Relaxed point defects in V5SiC2 (I4/mcm)

Each is one defect in a periodic cell, named by the atoms that it adds and removes. Nearby atoms may have rearranged, and its site needn't be the most stable one. Unless it was free, the lattice is the bulk crystal's, which may come from another functional.

One interstitial He atom (C20HeSi10V50), relaxed in r2SCAN with the lattice free:
81
Lattice="8.5577 -2.8527 -5.2331 2.8524 8.5576 -5.2331 2.8524 8.5576 5.2331" pbc="T T T"
Si 11.411 5.713 -7.867
V 9.446 0.886 -6.644
V 10.469 3.792 -6.574
V 7.661 4.814 -6.642
V 9.45 6.604 -6.642
V 6.602 7.66 -6.647
V 10.516 9.45 -6.647
V 5.712 5.705 -5.258
C 7.726 6.54 -5.254
C 4.887 7.737 -5.284
V 8.559 8.555 -5.25
C 12.231 9.374 -5.284
C 9.392 10.571 -5.254
V 11.406 11.406 -5.258
C 13.43 12.243 -5.265
C 7.722 0.834 -5.249
V 8.551 2.852 -5.242
C 6.539 3.686 -5.249
C 9.377 4.884 -5.217
V 11.409 5.708 -5.242
C 10.574 7.722 -5.246
C 6.543 9.389 -5.246
V 7.665 -0.894 -3.858
V 9.453 0.893 -3.858
V 6.596 1.959 -3.855
V 4.818 3.737 -3.857
V 7.664 4.808 -3.855
V 3.795 6.645 -3.926
V 9.454 6.598 -3.853
V 6.607 7.665 -3.859
V 10.51 9.446 -3.858
V 4.817 9.453 -3.858
V 7.664 10.512 -3.853
V 9.453 12.303 -3.855
V 12.3 13.374 -3.857
V 10.522 3.74 -3.835
Si 5.706 -0.002 -2.636
Si 2.854 2.841 -2.634
Si 8.555 2.851 -2.634
He 2.854 5.703 -2.633
Si 5.716 5.703 -2.633
Si 8.559 8.555 -2.631
Si 5.706 11.404 -2.633
Si 11.402 11.408 -2.633
Si 8.563 14.26 -2.634
V 1.959 0.892 -1.412
V 4.815 1.949 -1.409
V 6.604 3.739 -1.409
V 9.454 4.809 -1.409
V 7.667 6.596 -1.409
V 4.82 7.667 -1.41
V 10.52 7.666 -1.412
V 6.598 9.445 -1.412
V 3.749 10.514 -1.412
V 9.45 10.515 -1.409
V 7.663 12.302 -1.409
V 4.817 13.371 -1.433
V 6.595 15.15 -1.433
V 3.796 4.761 -1.341
C 0.837 2.018 -0.018
V 2.856 2.845 -0.01
C 4.888 3.67 0.016
C 2.018 4.87 -0.002
C 7.726 4.867 -0.016
V 5.714 5.701 -0.01
C 3.689 6.536 -0.002
C 9.395 6.54 -0.018
C 6.543 7.719 -0.016
V 8.559 8.555 -0.017
C 4.871 9.388 -0.018
C 7.722 10.571 -0.018
V 5.705 11.4 -0.025
C 6.54 13.425 -0.032
V 4.765 13.319 1.307
V 3.743 4.814 1.398
V 7.67 6.595 1.378
V 4.812 7.66 1.375
V 6.6 9.447 1.375
V 3.743 10.511 1.375
Si 2.854 8.56 2.6
V 2.855 8.563 5.208

One interstitial H atom (C20HSi10V50), relaxed in r2SCAN with the lattice free:
81
Lattice="8.5534 -2.8511 -5.2236 2.8511 8.5534 -5.2236 2.8511 8.5534 5.2236" pbc="T T T"
H 8.554 5.682 -7.841
V 9.447 0.87 -6.621
V 10.517 3.718 -6.62
V 7.642 4.77 -6.607
V 9.465 6.593 -6.607
V 6.59 7.646 -6.62
V 10.514 9.426 -6.621
C 7.719 0.813 -5.229
V 8.553 2.829 -5.229
C 6.528 3.656 -5.212
C 9.387 4.848 -5.224
V 5.701 5.681 -5.229
C 7.721 6.515 -5.224
C 4.869 7.698 -5.23
C 10.579 7.707 -5.212
V 8.555 8.534 -5.229
C 6.538 9.368 -5.229
C 12.24 9.367 -5.232
C 9.388 10.55 -5.229
V 11.406 11.383 -5.23
C 13.43 12.209 -5.247
V 12.316 13.324 -3.852
V 7.666 -0.908 -3.839
V 9.445 0.871 -3.837
V 6.597 1.939 -3.837
V 4.809 3.725 -3.835
V 10.511 3.724 -3.838
V 7.661 4.789 -3.832
V 3.745 6.572 -3.838
V 9.446 6.574 -3.832
V 6.597 7.639 -3.838
V 4.812 9.426 -3.838
V 10.51 9.424 -3.837
V 7.662 10.493 -3.837
V 9.441 12.272 -3.839
Si 5.703 -0.009 -2.617
Si 2.851 2.831 -2.617
Si 8.554 2.83 -2.618
Si 5.702 5.682 -2.617
Si 2.863 8.533 -2.618
Si 8.554 8.534 -2.618
Si 5.703 11.384 -2.619
Si 11.405 11.372 -2.617
Si 8.542 14.235 -2.618
V 1.96 0.871 -1.398
V 4.809 1.94 -1.397
V 6.596 3.725 -1.398
V 3.743 4.79 -1.398
V 9.446 4.789 -1.404
V 7.661 6.574 -1.404
V 4.811 7.638 -1.399
V 10.511 7.639 -1.398
V 6.597 9.426 -1.4
V 3.747 10.492 -1.397
V 9.444 10.49 -1.397
V 7.658 12.276 -1.397
V 4.809 13.341 -1.4
V 6.594 15.13 -1.399
C 0.835 1.995 -0.006
V 2.851 2.831 -0.006
C 4.868 3.666 -0.006
C 2.016 4.847 -0.006
C 7.72 4.849 -0.012
V 5.701 5.683 -0.007
C 3.685 6.516 -0.006
C 9.387 6.515 -0.012
C 6.528 7.707 -0.023
V 2.853 8.534 -0.005
V 8.553 8.534 -0.007
C 4.869 9.368 -0.004
C 7.719 10.55 -0.008
V 5.703 11.384 -0.006
C 6.536 13.4 -0.004
V 5.704 17.085 -0.007
V 3.742 4.789 1.385
V 7.642 6.593 1.372
V 4.809 7.642 1.386
V 6.594 9.428 1.385
V 3.745 10.49 1.388
V 4.811 13.34 1.385
Si 2.852 8.533 2.606

One interstitial O atom (C20OSi10V50), relaxed in r2SCAN with the lattice free:
81
Lattice="8.5779 -2.8593 -5.2358 2.8593 8.5779 -5.2358 2.8593 8.5779 5.2358" pbc="T T T"
O 8.578 5.716 -7.86
V 9.475 0.881 -6.63
V 10.572 3.721 -6.629
V 7.625 4.766 -6.576
V 9.531 6.665 -6.576
V 6.584 7.71 -6.629
V 10.554 9.476 -6.627
C 12.279 9.408 -5.252
C 13.487 12.238 -5.324
C 7.736 0.839 -5.241
V 8.571 2.852 -5.243
C 6.523 3.666 -5.159
C 9.424 4.87 -5.23
V 5.712 5.71 -5.242
C 7.732 6.562 -5.23
C 4.877 7.733 -5.243
C 10.634 7.765 -5.159
V 8.585 8.579 -5.243
C 6.56 9.419 -5.243
C 9.42 10.592 -5.241
V 11.443 11.427 -5.242
V 7.713 -0.868 -3.855
V 9.47 0.891 -3.854
V 10.54 3.753 -3.854
V 3.761 6.599 -3.856
V 6.617 7.678 -3.854
V 4.835 9.472 -3.854
V 7.686 10.54 -3.854
V 9.443 12.3 -3.855
V 12.387 13.34 -3.908
V 6.617 1.967 -3.843
V 4.818 3.754 -3.837
V 7.684 4.823 -3.838
V 9.472 6.608 -3.838
V 10.539 9.464 -3.843
Si 5.719 0.043 -2.622
Si 2.86 2.856 -2.62
Si 8.579 2.855 -2.625
Si 5.718 5.715 -2.623
Si 2.905 8.575 -2.626
Si 8.578 8.576 -2.625
Si 5.719 11.434 -2.628
Si 11.437 11.388 -2.622
Si 8.532 14.293 -2.626
V 1.965 0.889 -1.394
V 4.822 1.972 -1.394
V 6.615 3.754 -1.394
V 3.754 4.824 -1.394
V 9.471 4.822 -1.41
V 7.685 6.609 -1.41
V 4.83 7.677 -1.404
V 10.541 7.677 -1.394
V 6.617 9.476 -1.41
V 3.768 10.541 -1.393
V 9.462 10.533 -1.391
V 7.67 12.327 -1.393
V 4.821 13.393 -1.41
V 6.608 15.192 -1.404
C 6.529 7.771 -0.088
C 0.845 2.015 -0.005
V 2.86 2.856 -0.006
C 4.875 3.697 -0.005
C 2.019 4.871 -0.007
C 7.732 4.869 -0.018
V 5.715 5.723 -0.005
C 3.702 6.557 -0.007
C 9.424 6.562 -0.018
V 2.867 8.581 -0.006
V 8.572 8.582 -0.006
C 4.886 9.416 0.005
C 7.737 10.601 -0.016
V 5.719 11.434 -0.006
C 6.552 13.452 0.005
V 5.723 17.145 -0.005
V 7.628 6.669 1.328
V 3.744 4.819 1.382
V 4.818 7.691 1.379
V 6.612 9.483 1.381
V 3.76 10.536 1.399
V 4.826 13.385 1.381
Si 2.861 8.575 2.613

One interstitial F atom (C20FSi10V50), relaxed in r2SCAN with the lattice free:
81
Lattice="8.5773 -2.8591 -5.2454 2.8591 8.5773 -5.2454 2.8591 8.5773 5.2454" pbc="T T T"
F 8.571 5.698 -7.885
V 9.467 0.869 -6.653
V 10.56 3.709 -6.654
V 6.583 7.688 -6.654
V 10.546 9.465 -6.65
V 7.595 4.722 -6.529
V 9.548 6.675 -6.529
C 13.489 12.213 -5.356
C 7.729 0.819 -5.26
V 8.562 2.831 -5.255
V 5.704 5.69 -5.254
C 4.873 7.715 -5.265
V 8.581 8.566 -5.255
C 6.553 9.401 -5.263
C 12.273 9.391 -5.274
C 9.414 10.578 -5.26
V 11.439 11.408 -5.271
C 6.509 3.64 -5.169
C 9.417 4.852 -5.246
C 7.726 6.545 -5.246
C 10.634 7.757 -5.169
V 12.407 13.299 -3.996
V 7.702 -0.891 -3.871
V 9.464 0.871 -3.871
V 6.608 1.943 -3.86
V 4.811 3.737 -3.856
V 10.532 3.736 -3.875
V 3.761 6.583 -3.875
V 6.611 7.661 -3.875
V 4.823 9.453 -3.872
V 10.535 9.454 -3.86
V 7.679 10.526 -3.871
V 9.441 12.287 -3.871
V 7.683 4.811 -3.837
V 9.46 6.586 -3.837
Si 5.712 0.004 -2.638
Si 2.853 2.839 -2.633
Si 8.572 2.835 -2.642
Si 5.708 5.698 -2.638
Si 2.877 8.558 -2.642
Si 8.571 8.562 -2.642
Si 5.712 11.417 -2.647
Si 11.431 11.393 -2.638
Si 8.548 14.275 -2.642
V 1.962 0.873 -1.409
V 4.817 1.95 -1.408
V 6.609 3.738 -1.405
V 3.744 4.806 -1.409
V 9.459 4.81 -1.443
V 7.684 6.587 -1.443
V 4.816 7.662 -1.42
V 10.534 7.659 -1.405
V 6.61 9.459 -1.424
V 3.768 10.525 -1.408
V 9.456 10.509 -1.405
V 7.656 12.309 -1.408
V 4.815 13.374 -1.424
V 6.609 15.171 -1.42
C 6.513 7.761 -0.11
C 0.837 1.998 -0.016
V 2.853 2.839 -0.017
C 4.869 3.68 -0.016
C 2.012 4.855 -0.018
C 7.725 4.853 -0.034
V 5.704 5.708 -0.025
C 3.692 6.541 -0.02
C 9.418 6.544 -0.034
V 2.862 8.566 -0.009
V 8.563 8.566 -0.026
C 4.879 9.4 -0.006
C 7.729 10.583 -0.028
V 5.712 11.417 -0.017
C 6.546 13.433 -0.006
V 7.595 6.675 1.249
V 3.742 4.803 1.373
V 4.805 7.673 1.371
V 6.604 9.473 1.373
V 3.755 10.52 1.39
V 4.82 13.361 1.373
Si 2.858 8.558 2.608
V 2.862 8.548 5.221

One interstitial N atom (C20NSi10V50), relaxed in r2SCAN with the lattice free:
81
Lattice="-2.8755 -8.5611 5.2434 8.5757 -2.8533 5.2164 2.8504 8.5616 5.2305" pbc="T T T"
Si 0.054 0.008 2.601
V 0.87 -3.744 3.837
V 4.81 -1.963 3.832
V 1.964 -0.9 3.83
V 3.741 0.891 3.816
V 0.879 1.964 3.834
V 1.933 4.8 3.818
C -2.038 -6.544 5.22
V -0.022 -5.712 5.221
C 1.996 -4.878 5.228
C -0.869 -3.699 5.229
C 4.854 -3.707 5.169
V 2.838 -2.86 5.228
C 0.819 -2.023 5.217
C 6.557 -2.019 5.198
C 3.675 -0.833 5.191
V 5.701 0.002 5.213
C 2.001 0.833 5.226
C 4.852 2.017 5.211
V 2.831 2.851 5.223
C 3.663 4.865 5.233
V 6.751 -3.753 6.496
V -0.907 -7.663 6.611
V 1.942 -6.601 6.611
V 3.692 -4.841 6.603
V 0.854 -3.755 6.613
V 4.808 -1.959 6.643
V 1.939 -0.888 6.605
V 7.689 -0.878 6.586
V 3.729 0.893 6.606
V 0.866 1.952 6.618
V 6.597 1.954 6.61
V 4.782 3.743 6.632
V 1.934 4.805 6.612
V 3.742 6.589 6.605
Si 2.831 -8.565 7.837
Si 5.689 -5.751 7.831
Si -0.034 -5.712 7.841
N 5.701 -3.16 7.833
Si 2.765 -2.851 7.839
Si 5.694 0.025 7.832
Si 2.825 2.848 7.84
Si 8.555 2.84 7.822
Si 5.693 5.704 7.843
V 4.795 -9.458 9.047
V 6.584 -1.956 9.021
V 9.451 4.811 9.017
V 6.588 -7.679 9.051
V 3.712 -6.605 9.066
V 1.908 -4.818 9.079
V 7.695 -4.839 9.054
V 0.859 -1.956 9.054
V 3.705 -0.883 9.071
V 1.933 0.888 9.062
V 7.664 0.89 9.062
V 4.791 1.958 9.06
V 6.586 3.733 9.054
V 4.637 -3.751 9.162
C 10.606 3.635 10.343
C 4.848 -7.724 10.447
V 5.679 -5.709 10.44
V 8.553 -2.86 10.432
V -0.007 0.001 10.434
V 5.688 -0.003 10.448
C 9.384 0.83 10.434
C 6.528 2.006 10.444
V 8.554 2.85 10.45
C 3.623 -4.921 10.546
C 6.531 -3.705 10.494
V 2.79 -2.856 10.484
C 4.83 -2.022 10.462
C 1.986 -0.838 10.454
C 7.722 -0.838 10.475
C 3.667 0.834 10.454
V 6.579 -7.67 11.827
V 7.648 -4.827 11.835
V 6.577 -1.964 11.83
V 7.645 0.881 11.842
V 4.783 -3.75 11.873
V 3.721 -0.898 11.855
Si 8.546 -2.856 13.048

One interstitial Al atom (AlC20Si10V50), relaxed in r2SCAN with the lattice free:
81
Lattice="-2.8936 -8.5944 5.2241 8.6499 -2.8532 5.226 -0.0026 0.009 10.4613" pbc="T T T"
Si 0.003 -0.026 2.619
V 0.94 -3.964 3.707
V 4.891 -1.99 3.79
V 2.119 -0.779 3.751
Al 0.723 -2.141 5.1
C -2.043 -6.58 5.202
V -0.012 -5.75 5.208
C 2.033 -4.908 5.216
C 4.946 -3.74 5.194
C -0.789 -3.62 5.172
V 3 -2.913 5.197
V -0.923 -7.715 6.592
V 1.956 -6.652 6.592
V 3.768 -4.862 6.588
V 6.674 -3.771 6.583
V 4.916 -1.99 6.591
V 2.246 -0.769 6.643
V 0.922 -3.856 6.709
C 0.57 -1.616 6.969
Si 2.872 -8.603 7.81
Si -0.033 -5.76 7.825
Si 5.708 -5.762 7.782
Si 2.939 -2.884 7.812
V 7.523 -4.782 8.932
V 4.856 -9.471 9.048
V 0.917 -7.687 9.032
V 6.674 -7.685 9.031
V -2.011 -6.626 9.038
V 3.76 -6.633 9.028
V 1.955 -4.829 9.033
V -0.945 -3.779 9.049
V 4.837 -3.775 9.037
V 0.884 -1.992 9.014
C 3.747 -10.617 10.423
C 0.925 -9.455 10.396
V 2.905 -8.599 10.42
C 4.916 -7.755 10.426
C -0.857 -7.726 10.439
C 2.049 -6.55 10.404
V -0.013 -5.723 10.424
V 5.694 -5.744 10.401
C 3.695 -4.895 10.425
C 0.825 -3.711 10.432
C 6.552 -3.677 10.422
V 2.868 -2.875 10.429
C 4.906 -2.04 10.438
C 2.034 -0.853 10.435
V -0.004 -0.014 10.419
V 4.871 -9.492 11.823
V 6.666 -7.684 11.819
V 0.972 -7.637 11.807
V -2.005 -6.609 11.832
V 3.757 -6.635 11.807
V 1.958 -4.836 11.811
V -0.921 -3.769 11.826
V 4.796 -3.771 11.817
V 0.88 -1.976 11.805
V 7.43 -4.848 11.872
Si 2.881 -8.603 13.041
Si -0.035 -5.77 13.023
Si 5.662 -5.77 13.083
Si 2.857 -2.859 13.066
V 3.763 -10.56 14.264
V 0.895 -9.497 14.267
V -0.91 -7.7 14.283
V 4.833 -7.716 14.277
V 1.958 -6.646 14.262
V 3.754 -4.843 14.275
V 6.625 -3.766 14.279
C 7.78 -4.893 15.65
V 5.722 -11.361 15.713
C 4.88 -9.42 15.663
V 2.854 -8.601 15.66
C 0.829 -7.759 15.66
C 6.593 -7.751 15.658
C 3.698 -6.582 15.66
V 5.74 -5.745 15.66
V 0.887 -9.501 17.047
V 4.833 -7.702 17.045
V 3.744 -10.563 17.061
Si 5.735 -11.412 18.278

One interstitial P atom (C20PSi10V50), relaxed in r2SCAN with the lattice free:
81
Lattice="-2.8543 -8.6312 5.2202 8.5868 -2.8827 5.224 0.0011 0.0048 10.4487" pbc="T T T"
V 0.924 -3.789 3.773
V 4.836 -1.945 3.792
V 1.977 -0.879 3.769
C 2.068 -4.928 5.141
C -0.828 -3.801 5.136
C -1.993 -6.623 5.164
V 0.023 -5.784 5.162
C 4.909 -3.712 5.177
V 2.894 -2.872 5.164
C 0.893 -2.038 5.178
V 1.984 -6.637 6.547
V -0.88 -7.751 6.575
V 3.782 -4.842 6.55
V 0.988 -3.853 6.553
V 6.653 -3.764 6.553
V -0.739 -2.245 6.601
V 4.851 -1.974 6.567
V 2.004 -0.891 6.569
P -2.831 -8.629 7.784
Si 2.85 -8.538 7.822
Si 0.018 -5.763 7.78
Si 5.754 -5.743 7.792
Si 2.859 -2.858 7.768
V 4.705 -3.815 8.926
V 4.85 -9.5 9.013
V 6.632 -7.757 8.986
V 0.9 -7.715 9.012
V -1.943 -6.659 8.989
V 3.774 -6.631 9.013
V 7.805 -4.93 8.962
V 1.972 -4.841 9.002
V -0.876 -3.784 9.006
V 0.923 -1.98 9.022
C 3.721 -10.653 10.38
C 0.863 -9.468 10.392
V -2.757 -8.602 10.436
V 2.874 -8.619 10.399
C -0.806 -7.766 10.402
C 4.886 -7.814 10.393
C 2.034 -6.582 10.398
V 5.709 -5.853 10.389
V 0.016 -5.743 10.397
C 3.7 -4.913 10.409
C 0.857 -3.714 10.399
Si 6.475 -3.609 10.359
V 2.872 -2.871 10.408
C 4.997 -2.091 10.383
C 2.049 -0.843 10.4
V 4.857 -9.551 11.783
V 6.627 -7.784 11.781
V 0.917 -7.716 11.784
V -1.944 -6.634 11.793
V 3.761 -6.648 11.785
V 1.971 -4.839 11.79
V -0.876 -3.77 11.784
V 0.909 -1.955 11.796
V 4.763 -3.799 11.896
C 6.973 -3.459 12.177
Si -2.794 -8.614 13.01
Si 2.87 -8.6 12.984
Si 0.021 -5.752 13.005
Si 5.733 -5.819 13.008
Si 2.859 -2.85 13.021
V 3.856 -10.463 14.129
V 0.942 -9.548 14.23
V -0.846 -7.732 14.243
V 4.845 -7.717 14.223
V 1.99 -6.641 14.217
V 3.79 -4.838 14.225
V 6.624 -3.769 14.209
C 4.942 -9.409 15.599
V -2.841 -8.627 15.605
V 2.879 -8.57 15.587
C 0.865 -7.79 15.62
C 6.579 -7.785 15.626
C 3.725 -6.571 15.612
V 5.746 -5.745 15.62
C 7.766 -4.913 15.62
V 3.773 -10.294 17.042
V 0.937 -9.531 17.013
V 4.847 -7.672 17.003

One interstitial B atom (BC20Si10V50), relaxed in r2SCAN with the lattice free:
81
Lattice="8.6107 -2.842 -5.2081 2.8824 8.5639 -5.2089 0.0079 0.0032 10.4272" pbc="T T T"
Si 11.47 5.712 -7.803
V 9.593 0.972 -6.578
V 10.579 3.756 -6.569
V 7.714 4.814 -6.579
C 7.78 0.85 -5.199
V 8.613 2.862 -5.184
C 6.58 3.679 -5.197
C 9.448 4.874 -5.18
V 5.736 5.689 -5.197
V 11.483 5.707 -5.179
C 7.773 6.53 -5.175
C 4.915 7.702 -5.191
V 2.913 8.537 -5.197
V 7.739 -0.882 -3.81
V 9.519 0.891 -3.798
V 6.634 1.945 -3.81
V 4.834 3.711 -3.82
V 10.577 3.756 -3.786
V 7.685 4.798 -3.802
V 3.743 6.59 -3.819
Si 5.746 -0.022 -2.602
Si 2.884 2.833 -2.591
Si 8.601 2.836 -2.587
Si 5.655 5.662 -2.623
V 3.779 -0.909 -1.365
V 2.012 0.865 -1.365
V 7.709 0.88 -1.368
V 4.858 1.944 -1.372
V 6.643 3.744 -1.372
V 3.755 4.796 -1.356
V 9.523 4.778 -1.42
V 7.443 6.555 -1.377
V 4.805 7.653 -1.367
V 6.632 -1.964 -1.347
C 7.772 -0.845 0.033
V 5.748 -0.019 0.045
C 3.734 0.822 0.029
C 9.46 0.834 0.023
C 6.591 2.011 0.023
V 2.898 2.841 0.03
V 8.615 2.853 0.012
C 4.906 3.674 0.021
C 10.642 3.69 0.012
C 7.814 4.926 0.025
V 5.695 5.683 0.047
C 3.695 6.53 0.027
C 0.916 1.993 0.052
C 2.052 4.883 0.056
V 3.74 -0.915 1.409
V 1.984 0.869 1.422
V 7.729 0.895 1.411
V 4.85 1.963 1.405
V 6.66 3.751 1.41
V 3.772 4.802 1.425
V 9.522 4.793 1.415
V 7.663 6.613 1.434
V 4.848 7.65 1.412
V 6.632 -1.983 1.475
Si 5.738 0.013 2.636
Si 2.874 2.837 2.629
Si 8.622 2.865 2.628
Si 5.743 5.694 2.639
Si 2.946 8.537 2.627
C 6.349 -1.637 3.61
V 7.996 -0.756 3.807
V 3.763 0.876 3.836
V 0.896 1.943 3.842
V 6.652 1.968 3.835
V 4.847 3.732 3.841
V 1.973 4.794 3.841
V 3.776 6.577 3.847
B 6.529 -2.064 5.168
C 3.672 -0.831 5.248
V 5.754 -0.012 5.176
C 2.027 0.814 5.22
C 4.906 1.992 5.223
V 2.877 2.834 5.225
C 3.714 4.851 5.224
V 3.777 0.874 6.617
V 0.915 1.948 6.62
V 1.976 4.803 6.621

One interstitial Cl atom (C20ClSi10V50), relaxed in r2SCAN with the lattice free:
81
Lattice="8.6295 -2.8107 -5.2196 -0.018 0.0084 -10.4729 2.9415 8.5995 5.2345" pbc="T T T"
V 7.779 1.115 -11.955
V 3.739 -0.858 -11.905
Cl 7.637 -0.899 -11.123
V 5.684 0.031 -10.525
C 3.721 0.878 -10.51
C 6.639 2.044 -10.486
V 8.67 2.924 -10.489
C 10.71 3.77 -10.498
V 8.604 -2.79 -10.449
C 9.524 0.873 -10.438
V 3.727 -0.858 -9.112
V 1.972 0.932 -9.098
V 4.892 2.004 -9.119
V 6.683 3.797 -9.108
V 9.562 4.868 -9.108
V 7.786 0.941 -9.04
C 8.043 -1.169 -8.649
Si 5.717 0.031 -7.897
Si 2.947 2.908 -7.912
Si 8.672 2.896 -7.876
Si 5.772 5.764 -7.892
Si 11.548 5.794 -7.88
V 9.244 6.386 -6.882
V 3.807 0.925 -6.661
V 1.108 1.998 -6.704
V 6.694 1.964 -6.669
V 4.884 3.783 -6.668
V 7.665 4.77 -6.654
V 2.008 4.852 -6.662
V 3.813 6.637 -6.651
V 7.768 -0.833 -6.649
V 9.598 0.955 -6.623
V 10.65 3.821 -6.644
C 6.588 -1.987 -5.268
C 3.717 -0.797 -5.274
V 5.764 0.034 -5.272
C 2.062 0.857 -5.268
C 7.823 0.879 -5.255
C 4.959 2.049 -5.275
V 2.97 2.904 -5.285
V 8.663 2.88 -5.258
C 6.584 3.679 -5.266
C 3.754 4.914 -5.263
V 5.748 5.75 -5.266
C 7.719 6.584 -5.281
C 4.936 7.777 -5.266
C 9.484 4.881 -5.239
V 7.75 -0.856 -3.919
V 3.838 0.93 -3.887
V 9.571 0.948 -3.851
V 6.71 1.992 -3.862
V 4.901 3.796 -3.872
V 10.661 3.82 -3.864
V 2.031 4.85 -3.863
V 7.686 4.803 -3.873
V 3.815 6.654 -3.874
V 1.19 2.03 -3.802
V 9.332 6.505 -3.809
Si 5.76 0.022 -2.668
Si 8.698 2.946 -2.657
Si 3.005 2.914 -2.599
Si 5.782 5.772 -2.64
V 2.034 0.917 -1.404
V 4.936 1.993 -1.405
V 6.698 3.811 -1.42
V 3.83 4.878 -1.404
V 9.578 4.876 -1.409
V 7.779 6.658 -1.431
V 4.904 7.744 -1.42
V 0.003 0.004 -0.049
C 0.886 2.034 -0.034
V 2.932 2.886 -0.024
C 4.961 3.74 -0.026
C 2.078 4.893 -0.025
C 7.825 4.92 -0.027
V 5.799 5.768 -0.034
C 3.771 6.616 -0.03
V 7.766 6.655 1.35
V 3.831 4.86 1.357
V 4.925 7.734 1.359
Si 2.954 8.578 2.584
